Relaxed structures: P6/mmm YbSi2(11-20) on P-3m1 La2O2S(0001)

1 cell of YbSi2(11-20) on 2 of La2O2S(0001), with [0001] along [11-20]; the film is strained by +1.2% and −3.5% in the plane and +0.5% along its normal. The learned potential PET-MAD placed the film on the substrate, for up to three pairs of terminations. DFT then relaxed up to 6 Å on each side of the interface, with the rest of the substrate held and the rest of the film rigid, and the same atoms of each slab alone.

The interface (12 La, 12 O, 6 S, 12 Si and 6 Yb atoms), relaxed in r2SCAN+rVV10:
48
Lattice="4.0424 0 0 0 7.0017 0 0 0 44.8" pbc="T T F"
O 4.037 2.33 6.705
O 2.016 5.831 6.705
La 2.015 1.164 7.274
La 4.036 4.665 7.274
S 4.037 0.001 9.241
S 2.016 3.501 9.241
La 4.035 2.331 11.198
La 2.014 5.832 11.198
O 2.021 1.167 11.83
O 0 4.668 11.83
O 0 2.334 13.61
O 2.021 5.835 13.61
La 2.021 1.167 14.245
La 0 4.668 14.245
S 0 0 16.186
S 2.021 3.501 16.186
La 0 2.334 18.127
La 2.021 5.835 18.127
O 2.021 1.167 18.762
O 0 4.668 18.762
O 0 2.334 20.542
O 2.021 5.835 20.542
La 2.021 1.158 21.178
La 0 4.669 21.18
S 2.021 3.546 23.089
S 0 6.929 23.171
La 0 2.287 24.875
La 2.021 5.905 25.309
O 2.021 1.317 25.651
O 0 4.592 25.655
Si 4.042 4.038 27.421
Si 0 6.445 27.837
Yb 2.021 1.701 27.882
Si 4.042 2.893 29.74
Yb 2.021 5.145 29.686
Si 0 0.533 29.86
Yb 2.021 1.622 31.836
Si 0 3.921 31.804
Si 4.041 6.244 31.802
Si 0.003 0.408 33.789
Si 4.04 2.757 33.791
Yb 2.021 5.086 33.779
Yb 2.021 1.588 35.825
Si 4.038 3.91 35.838
Si 0 6.269 35.841
Si 4.039 0.413 37.885
Si 0 2.77 37.881
Yb 2.022 5.092 37.916

The strained slab of P6/mmm YbSi2(11-20) alone (12 Si and 6 Yb atoms), relaxed in r2SCAN+rVV10:
18
Lattice="4.0424 0 0 0 7.0017 0 0 0 24" pbc="T T F"
Si 4.04 3.741 6.967
Si 4.04 6.156 6.966
Yb 2.019 1.447 7.1
Si 4.04 0.26 9.012
Si 4.04 2.633 9.011
Yb 2.019 4.947 9.012
Si 4.041 3.784 11.031
Si 4.039 6.104 11.028
Yb 2.019 1.444 11.062
Si 0.001 0.267 13.007
Si 4.038 2.616 13.009
Yb 2.019 4.945 12.997
Yb 2.019 1.448 15.043
Si 4.036 3.769 15.056
Si 4.041 6.128 15.059
Si 4.038 0.273 17.103
Si 4.041 2.63 17.099
Yb 2.02 4.951 17.134
